Relaxed surfaces of Zr3InN (Pm-3m)

Miller indices refer to the conventional cell with roughly a = 4.6 Å. A slab's termination, or an adsorbate's site, needn't be the most stable one. Unless it was free, the lattice is the bulk crystal's, which may come from another functional.

A (100) slab (3 In, 3 N and 9 Zr atoms), relaxed in r2SCAN with the first 5 atoms held:
15
Lattice="4.5084 0 0 0 4.5084 0 0 0 26.2711" pbc="T T F"
Zr 2.254 0 12.008
Zr 0 2.254 12.008
N 2.254 2.254 12.008
In 0 0 14.263
Zr 2.254 2.254 14.263
N 2.254 2.254 7.353
Zr 2.254 0 7.626
Zr 0 2.254 7.626
In 0 0 9.739
Zr 2.254 2.254 9.765
Zr 2.254 0 16.416
Zr 0 2.254 16.416
N 2.254 2.254 16.565
In 0 0 18.71
Zr 2.254 2.254 18.688

A (111) slab (12 In, 12 N and 36 Zr atoms), relaxed in r2SCAN with the first 22 atoms held:
60
Lattice="6.3759 0 0 0 11.0433 0 0 0 30.6177" pbc="T T F"
N 0 3.681 12.706
N 3.188 9.203 12.706
Zr 0 1.841 14.007
In 3.188 1.841 14.007
Zr 1.594 4.601 14.007
Zr 4.782 4.601 14.007
In 0 7.362 14.007
Zr 3.188 7.362 14.007
Zr 1.594 10.123 14.007
Zr 4.782 10.123 14.007
N 0 0 15.309
N 3.188 5.522 15.309
Zr 1.594 0.92 16.61
Zr 4.782 0.92 16.61
In 0 3.681 16.61
Zr 3.188 3.681 16.61
Zr 1.594 6.442 16.61
Zr 4.782 6.442 16.61
Zr 0 9.203 16.61
In 3.188 9.203 16.61
N 3.188 1.841 17.912
N 0 7.362 17.912
N 0 11.035 7.917
In 0 3.708 8.65
Zr 1.625 0.923 8.718
Zr 4.751 0.923 8.718
Zr 0 9.157 8.72
In 3.188 9.162 8.702
Zr 1.545 6.475 8.833
Zr 4.831 6.475 8.833
Zr 3.188 3.636 8.885
N 3.188 1.833 10.066
N 0 7.368 10.1
In 3.188 5.521 11.34
In 0 0.005 11.352
Zr 1.596 2.751 11.418
Zr 4.78 2.751 11.418
Zr 0 5.524 11.425
Zr 1.59 8.282 11.416
Zr 4.786 8.282 11.416
Zr 3.188 11.037 11.393
Zr 1.592 2.771 19.2
Zr 4.784 2.771 19.2
Zr 0 5.528 19.225
Zr 1.598 8.283 19.201
Zr 4.778 8.283 19.201
Zr 3.188 11.042 19.192
In 0 0.001 19.278
In 3.188 5.517 19.265
N 3.188 9.197 20.517
N 0 3.689 20.552
Zr 0 1.885 21.732
Zr 1.643 10.09 21.785
Zr 4.733 10.09 21.785
Zr 1.563 4.598 21.9
Zr 4.813 4.598 21.9
In 0 7.403 21.916
Zr 3.188 7.408 21.898
In 3.188 1.814 21.968
N 3.188 5.53 22.7

A (110) slab (5 In, 5 N and 15 Zr atoms), relaxed in r2SCAN with the first 13 atoms held:
25
Lattice="4.5084 0 0 0 6.3759 0 0 0 30.9397" pbc="T T F"
In 0 0 12.282
Zr 0 3.188 12.282
N 2.254 3.188 12.282
Zr 2.254 1.594 13.876
Zr 2.254 4.782 13.876
Zr 0 0 15.47
N 2.254 0 15.47
In 0 3.188 15.47
Zr 2.254 1.594 17.064
Zr 2.254 4.782 17.064
In 0 0 18.658
Zr 0 3.188 18.658
N 2.254 3.188 18.658
Zr 2.254 1.51 7.878
N 2.254 6.244 9.04
In 0 2.981 9.119
Zr 0 6.126 9.15
Zr 2.254 4.597 10.517
Zr 2.254 1.432 10.816
Zr 2.254 1.432 20.124
Zr 2.254 4.597 20.423
In 0 2.981 21.821
Zr 0 6.126 21.79
N 2.254 6.244 21.899
Zr 2.254 1.51 23.061

A (221) slab (14 In, 14 N and 42 Zr atoms), relaxed in r2SCAN with the first 26 atoms held:
70
Lattice="6.3759 0 0 0 19.1276 0 0 0 25.5197" pbc="T T F"
N 0 1.063 11.257
Zr 1.594 5.845 11.257
Zr 4.782 5.845 11.257
N 3.188 10.626 11.257
Zr 1.594 15.408 11.257
Zr 4.782 15.408 11.257
Zr 0 3.188 12.008
In 3.188 3.188 12.008
In 0 12.752 12.008
Zr 3.188 12.752 12.008
Zr 1.594 0.531 12.76
Zr 4.782 0.531 12.76
N 0 5.313 12.76
Zr 1.594 10.095 12.76
Zr 4.782 10.095 12.76
N 3.188 14.877 12.76
Zr 0 7.439 13.511
In 3.188 7.439 13.511
In 0 17.002 13.511
Zr 3.188 17.002 13.511
N 3.188 0 14.263
Zr 1.594 4.782 14.263
Zr 4.782 4.782 14.263
N 0 9.564 14.263
Zr 1.594 14.346 14.263
Zr 4.782 14.346 14.263
Zr 3.188 0.281 7.356
In 0 19.081 7.558
N 3.188 2.049 8.273
Zr 1.706 6.852 8.367
Zr 4.67 6.852 8.367
Zr 1.564 16.599 8.363
Zr 4.812 16.599 8.363
N 0 11.816 8.712
In 3.188 13.86 8.85
Zr 3.188 4.134 8.853
In 0 4.318 8.915
Zr 0 13.849 8.922
Zr 1.543 1.63 9.691
Zr 4.833 1.63 9.691
Zr 1.64 11.095 9.679
Zr 4.736 11.095 9.679
N 0 15.939 9.744
N 3.188 6.272 9.775
In 0 8.476 10.448
In 3.188 18.113 10.446
Zr 3.188 8.468 10.61
Zr 0 18.056 10.632
Zr 3.188 2.134 14.887
Zr 0 11.723 14.91
In 0 2.077 15.073
In 3.188 11.715 15.072
N 0 13.918 15.744
N 3.188 4.251 15.775
Zr 1.548 9.095 15.84
Zr 4.828 9.095 15.84
Zr 1.645 18.56 15.829
Zr 4.731 18.56 15.829
Zr 3.188 6.341 16.597
In 3.188 15.872 16.605
In 0 6.33 16.67
Zr 0 16.056 16.666
N 3.188 8.374 16.808
Zr 1.624 3.592 17.157
Zr 4.752 3.592 17.157
Zr 1.482 13.338 17.153
Zr 4.894 13.338 17.153
N 0 18.142 17.247
In 3.188 1.109 17.961
Zr 0 0.782 18.164

A (111) slab (6 In, 6 N and 18 Zr atoms), relaxed in r2SCAN with the first 10 atoms held:
30
Lattice="6.3759 0 0 3.1879 5.5217 0 0 0 29.3162" pbc="T T F"
N 3.188 1.841 12.706
Zr 1.594 0.92 14.007
Zr 4.782 0.92 14.007
Zr 3.188 3.681 14.007
In 6.376 3.681 14.007
N 0 0 15.309
In 3.188 1.841 16.61
Zr 6.376 1.841 16.61
Zr 4.782 4.601 16.61
Zr 7.97 4.601 16.61
N 0 0 7.919
Zr 6.376 1.878 8.712
Zr 4.815 4.583 8.712
Zr 7.937 4.583 8.712
In 3.188 1.841 8.756
N 6.376 3.681 10.047
In 0 0 11.35
Zr 4.79 2.766 11.411
Zr 7.961 2.766 11.411
Zr 6.376 5.512 11.411
N 6.376 3.681 17.907
Zr 4.783 2.761 19.195
Zr 7.969 2.761 19.195
Zr 6.376 5.521 19.195
In 0 0 19.269
N 3.188 1.841 20.504
Zr 1.626 0.939 21.745
Zr 4.75 0.939 21.745
Zr 3.188 3.645 21.745
In 6.376 3.681 22.045

A (211) slab (6 In, 6 N and 18 Zr atoms), relaxed in r2SCAN with the first 10 atoms held:
30
Lattice="6.3759 0 0 0 7.8088 0 0 0 25.1231" pbc="T T F"
Zr 1.594 2.603 11.181
Zr 4.782 2.603 11.181
N 0 1.301 12.101
In 0 5.206 12.101
Zr 3.188 5.206 12.101
Zr 1.594 0 13.022
Zr 4.782 0 13.022
Zr 0 2.603 13.942
In 3.188 2.603 13.942
N 3.188 6.507 13.942
Zr 1.594 0.179 7.825
Zr 4.782 0.179 7.825
Zr 3.188 2.875 8.282
N 0 6.538 8.329
In 0 2.656 8.376
Zr 1.557 5.241 9.259
Zr 4.819 5.241 9.259
N 3.188 3.897 10.184
In 3.188 0.029 10.312
Zr 0 7.726 10.352
Zr 1.58 5.177 14.798
Zr 4.796 5.177 14.798
N 0 3.864 15.805
In 0 7.799 15.772
Zr 3.188 7.648 15.906
Zr 1.561 2.55 16.773
Zr 4.815 2.55 16.773
N 3.188 1.404 17.207
Zr 0 5.229 17.399
In 3.188 5.019 17.537

A (311) slab (8 In, 8 N and 24 Zr atoms), relaxed in r2SCAN with the first 14 atoms held:
40
Lattice="6.3759 0 0 3.1879 10.5732 0 0 0 25.8747" pbc="T T F"
Zr 1.594 1.442 11.578
Zr 4.782 1.442 11.578
In 3.188 6.728 11.578
Zr 6.376 6.728 11.578
N 0 0 12.258
Zr 3.188 3.845 12.937
In 6.376 3.845 12.937
Zr 4.782 9.131 12.937
Zr 7.97 9.131 12.937
N 6.376 7.69 13.617
In 3.188 0.961 14.297
Zr 6.376 0.961 14.297
Zr 4.782 6.248 14.297
Zr 7.97 6.248 14.297
Zr 4.777 10.115 7.823
Zr 7.974 10.115 7.823
N 3.188 8.604 8.063
In 6.376 1.974 8.76
Zr 3.188 2.111 8.834
Zr 4.777 7.291 8.966
Zr 7.975 7.291 8.966
N 6.376 5.774 9.394
Zr 1.557 4.389 10.137
Zr 4.819 4.389 10.137
Zr 3.188 9.617 10.25
In 6.376 9.636 10.283
N 3.188 2.909 10.833
N 3.188 4.814 15.004
Zr 1.587 3.329 15.548
Zr 4.789 3.329 15.548
In 3.188 8.666 15.687
Zr 6.376 8.477 15.793
N 6.376 1.917 16.353
Zr 3.188 5.793 16.906
In 6.376 5.675 16.959
Zr 1.558 0.472 17.095
Zr 4.817 0.472 17.095
N 6.376 9.844 17.303
In 3.188 2.866 18.236
Zr 6.376 2.987 18.175

A (221) slab (7 In, 7 N and 21 Zr atoms), relaxed in r2SCAN with the first 15 atoms held:
35
Lattice="6.3759 0 0 3.1879 9.5638 0 0 0 24.7683" pbc="T T F"
Zr 1.594 0.531 10.506
Zr 4.782 0.531 10.506
N 6.376 5.313 10.506
In 3.188 7.439 11.257
Zr 6.376 7.439 11.257
N 3.188 0 12.008
Zr 1.594 4.782 12.008
Zr 4.782 4.782 12.008
Zr 3.188 2.125 12.76
In 6.376 2.125 12.76
N 3.188 4.251 13.511
Zr 4.782 9.032 13.511
Zr 7.97 9.032 13.511
Zr 3.188 6.376 14.263
In 6.376 6.376 14.263
Zr 1.497 1.665 7.642
Zr 4.879 1.665 7.642
N 3.188 6.476 7.929
In 6.376 8.577 8.131
Zr 3.188 8.502 8.158
Zr 4.824 5.769 8.927
Zr 7.927 5.769 8.927
N 6.376 1.021 9.028
In 3.188 3.175 9.739
Zr 6.376 3.167 9.88
N 3.188 8.578 15.035
Zr 1.649 3.665 15.065
Zr 4.726 3.665 15.065
In 3.188 1.028 15.896
Zr 6.376 1.153 15.912
Zr 4.746 7.962 16.425
Zr 8.006 7.962 16.425
N 6.376 3.263 16.459
In 3.188 5.408 17.248
Zr 6.376 5.087 17.303
